Relaxed structures from a DFT study of P2 adsorbed on Si-terminated CoSi2(111)

They can include metastable forms and reference structures, such as a clean host or a free molecule. Learned potentials proposed many of the starting structures, and made any amorphous part.

A slab (Co36P2Si72), relaxed in rev-vdW-DF2 with the first 54 atoms held:
110
Lattice="11.3475 0 0 -5.6737 9.8272 0 0 0 25" pbc="T T F"
Si 0 2.184 6
Si 3.783 2.184 6
Si 7.565 2.184 6
Si -1.891 5.46 6
Si 1.891 5.46 6
Si 5.674 5.46 6
Si -3.782 8.735 6
Si 0 8.735 6
Si 3.783 8.735 6
Co 1.891 1.092 6.772
Co 5.674 1.092 6.772
Co 9.456 1.092 6.772
Co 0 4.368 6.772
Co 3.783 4.368 6.772
Co 7.565 4.368 6.772
Co -1.891 7.643 6.772
Co 1.891 7.643 6.772
Co 5.674 7.643 6.772
Si 0 0 7.544
Si 3.783 0 7.544
Si 7.565 0 7.544
Si -1.891 3.276 7.544
Si 1.891 3.276 7.544
Si 5.674 3.276 7.544
Si -3.783 6.552 7.544
Si 0 6.552 7.544
Si 3.783 6.552 7.544
Si 1.891 1.092 9.088
Si 5.674 1.092 9.088
Si 9.456 1.092 9.088
Si 0 4.368 9.088
Si 3.783 4.368 9.088
Si 7.565 4.368 9.088
Si -1.891 7.643 9.088
Si 1.891 7.643 9.088
Si 5.674 7.643 9.088
Co 0 0 9.861
Co 3.783 0 9.861
Co 7.565 0 9.861
Co -1.891 3.276 9.861
Co 1.891 3.276 9.861
Co 5.674 3.276 9.861
Co -3.783 6.552 9.861
Co 0 6.552 9.861
Co 3.783 6.552 9.861
Si 0 2.184 10.633
Si 3.783 2.184 10.633
Si 7.565 2.184 10.633
Si -1.891 5.46 10.633
Si 1.891 5.46 10.633
Si 5.674 5.46 10.633
Si -3.782 8.735 10.633
Si 0 8.735 10.633
Si 3.783 8.735 10.633
Si -1.867 3.263 12.196
Si 1.925 3.261 12.184
Si 5.706 3.259 12.186
Si -3.756 6.536 12.187
Si 0.026 6.548 12.192
Si 3.811 6.542 12.184
Si -5.645 9.807 12.195
Si -1.855 9.803 12.192
Si 1.922 9.814 12.2
Co 0.029 2.173 12.931
Co 3.816 2.157 12.934
Co 5.697 5.446 12.928
Co -1.869 5.455 12.933
Co 1.911 5.455 12.934
Co -3.751 8.716 12.935
Co 7.588 2.172 12.951
Co 0.031 8.725 12.959
Co 3.807 8.718 12.953
Si 1.912 1.075 13.709
Si 5.698 1.083 13.737
Si 9.474 1.078 13.713
Si 0.015 4.362 13.704
Si 3.8 4.354 13.662
Si 7.586 4.359 13.724
Si -1.868 7.634 13.734
Si 1.916 7.632 13.735
Si 5.697 7.63 13.725
Si 0.027 2.174 15.235
Si 3.791 2.157 15.24
Si 1.893 5.442 15.238
Si 5.692 5.45 15.214
Si -1.859 5.454 15.236
Si -3.751 8.731 15.239
Si 7.576 2.213 15.281
Si 0.042 8.736 15.279
Si 3.834 8.697 15.284
Co 3.775 4.339 15.931
Co 1.913 1.068 16.023
Co 9.469 1.078 16.008
Co 0.009 4.366 16.016
Co 5.699 1.12 16.057
Co 7.614 4.399 16.059
Co -1.866 7.636 16.054
Co 1.949 7.614 16.055
Co 5.745 7.642 16.057
Si 0.008 0.031 16.67
Si 3.811 0.002 16.695
Si -1.848 3.242 16.662
Si 1.897 3.264 16.666
Si 0.028 6.549 16.694
Si 1.916 9.824 16.689
Si 5.627 3.323 16.804
Si 3.815 6.456 16.807
Si -3.723 6.569 16.764
P 6.828 4.762 18.254
P 5.652 6.787 18.254

A slab (Co36P2Si72), relaxed in rev-vdW-DF2 with the first 54 atoms held:
110
Lattice="11.3475 0 0 -5.6737 9.8272 0 0 0 25" pbc="T T F"
Si 0 2.184 6
Si 3.783 2.184 6
Si 7.565 2.184 6
Si -1.891 5.46 6
Si 1.891 5.46 6
Si 5.674 5.46 6
Si -3.782 8.735 6
Si 0 8.735 6
Si 3.783 8.735 6
Co 1.891 1.092 6.772
Co 5.674 1.092 6.772
Co 9.456 1.092 6.772
Co 0 4.368 6.772
Co 3.783 4.368 6.772
Co 7.565 4.368 6.772
Co -1.891 7.643 6.772
Co 1.891 7.643 6.772
Co 5.674 7.643 6.772
Si 0 0 7.544
Si 3.783 0 7.544
Si 7.565 0 7.544
Si -1.891 3.276 7.544
Si 1.891 3.276 7.544
Si 5.674 3.276 7.544
Si -3.783 6.552 7.544
Si 0 6.552 7.544
Si 3.783 6.552 7.544
Si 1.891 1.092 9.088
Si 5.674 1.092 9.088
Si 9.456 1.092 9.088
Si 0 4.368 9.088
Si 3.783 4.368 9.088
Si 7.565 4.368 9.088
Si -1.891 7.643 9.088
Si 1.891 7.643 9.088
Si 5.674 7.643 9.088
Co 0 0 9.861
Co 3.783 0 9.861
Co 7.565 0 9.861
Co -1.891 3.276 9.861
Co 1.891 3.276 9.861
Co 5.674 3.276 9.861
Co -3.783 6.552 9.861
Co 0 6.552 9.861
Co 3.783 6.552 9.861
Si 0 2.184 10.633
Si 3.783 2.184 10.633
Si 7.565 2.184 10.633
Si -1.891 5.46 10.633
Si 1.891 5.46 10.633
Si 5.674 5.46 10.633
Si -3.782 8.735 10.633
Si 0 8.735 10.633
Si 3.783 8.735 10.633
Si -1.837 3.284 12.191
Si 1.888 3.281 12.19
Si 5.697 3.275 12.173
Si -3.748 6.53 12.191
Si 0.023 6.527 12.18
Si 3.796 6.529 12.194
Si -1.88 9.805 12.178
Si 1.923 9.806 12.179
Si 5.696 9.764 12.203
Co 0.023 2.127 12.929
Co 3.767 2.189 12.91
Co 7.626 2.195 12.906
Co 5.695 5.447 12.947
Co 0.019 8.7 12.904
Co -1.853 5.464 12.972
Co 1.897 5.461 12.972
Co -3.739 8.695 12.985
Co 3.776 8.694 12.982
Si 5.694 1.103 13.541
Si 1.915 1.062 13.723
Si 9.467 1.062 13.72
Si 0.017 4.315 13.71
Si 3.795 4.367 13.713
Si 7.587 4.37 13.714
Si 5.688 7.626 13.731
Si -1.844 7.631 13.791
Si 1.874 7.629 13.789
Si 0.017 2.054 15.237
Si 3.772 2.214 15.209
Si 7.607 2.213 15.204
Si 0.015 8.844 15.156
Si -1.858 5.463 15.281
Si 1.888 5.464 15.281
Si 5.69 5.455 15.262
Si -3.7 8.667 15.308
Si 3.731 8.666 15.307
Co 5.69 1.178 15.749
Co 1.948 1.019 16.048
Co 9.43 1.021 16.044
Co 0.016 4.189 16
Co 3.787 4.376 16.032
Co 7.59 4.377 16.034
Co 5.688 7.624 16.034
Co -1.688 7.686 16.207
Co 1.717 7.687 16.207
Si 1.937 3.206 16.667
Si 9.437 3.204 16.659
Si -3.734 6.553 16.707
Si 3.754 6.553 16.707
Si -5.664 9.814 16.697
Si 3.904 0.114 16.818
Si 7.474 0.115 16.816
Si 5.687 3.28 16.769
Si 0.01 6.138 16.856
P 0.017 7.998 17.933
P 5.687 1.184 18.04
